Computed properties of DyGeTe3 (P-31m)

This crystal was modelled from ScSiTe3 (P-31m; itself a constructed crystal) by replacing Si by Ge, then replacing Sc by Dy.

How was it computed?
Structure relaxed by rVV10 in a DFT program. Relaxed separately: the hybrid HSE06+D3(BJ).

Computing times, on virtual CPUs of a shared AMD EPYC server
Method | k-points | One run
rVV10 | 6×6×5 | 2.5 min on 2 CPUs
HSE06+D3(BJ) | 6×6×5 | 7.2 min on 16 CPUs
One run is the wall time to compute the 10-atom cell from scratch, at fixed geometry with those k-points, plus any analysis of its bands, orbitals and charges, which differs between methods.

rVV10: Without U the 4f levels lie too near the Fermi level. HSE06+D3(BJ): An open 4f shell can settle in one of several states, which need not be the lowest. HSE06+D3(BJ): In tests on layered crystals, this functional made a layer's own lattice about 1% too small, and put the layers about 3% too close. HSE06+D3(BJ) tends to make a metal's bands too wide and its moments too large, so a GGA is often nearer to measurement. The density of states is a broadened average over interpolated bands, and can be 20% or more from the value at the Fermi level itself. Bulk DyGeTe3 was computed with parallel spins. At its relaxed geometry under rVV10, the lower of two antiparallel starts ends within 15 meV per magnetic atom, so the true order is left open. The geometry comes from the rVV10 functional, which tends to make lattice constants too large, by up to about 3%.

Where are the atoms?
The crystal is trigonal (P-31m). Its primitive cell in POSCAR format:
DyGeTe3
1.0
7.3476 0 0
-3.6738 6.3632 0
0 0 7.3105
Ge Dy Te
2 2 6
Direct
0 0 0.1699
0 0 0.8301
0.3333 0.6667 0
0.6667 0.3333 0
0.3454 0 0.2784
0.6546 0 0.7216
0 0.3454 0.2784
0 0.6546 0.7216
0.6546 0.6546 0.2784
0.3454 0.3454 0.7216

What does the calculation predict?
Method | Formation energy (eV/atom) | Spin moment per atom (μB) | Volume per atom (Å³) | Density of states at E_F (states/eV per atom)
rVV10 | −0.685 | 0.98 | 34.18 | 1.29
HSE06+D3(BJ) | n/a | 0.99 | 30.96 | 0.56

It has no band gap in rVV10, and the states at the Fermi level are mainly Dy f and Te p. It has none in HSE06+D3(BJ) either. With 8×8×7 k-points in place of 6×6×5, rVV10 gives a density of states at E_F of 0.91 states/eV per atom. r2SCAN+D3(BJ) in a DFT program has no result, as it didn't converge within the allowed steps.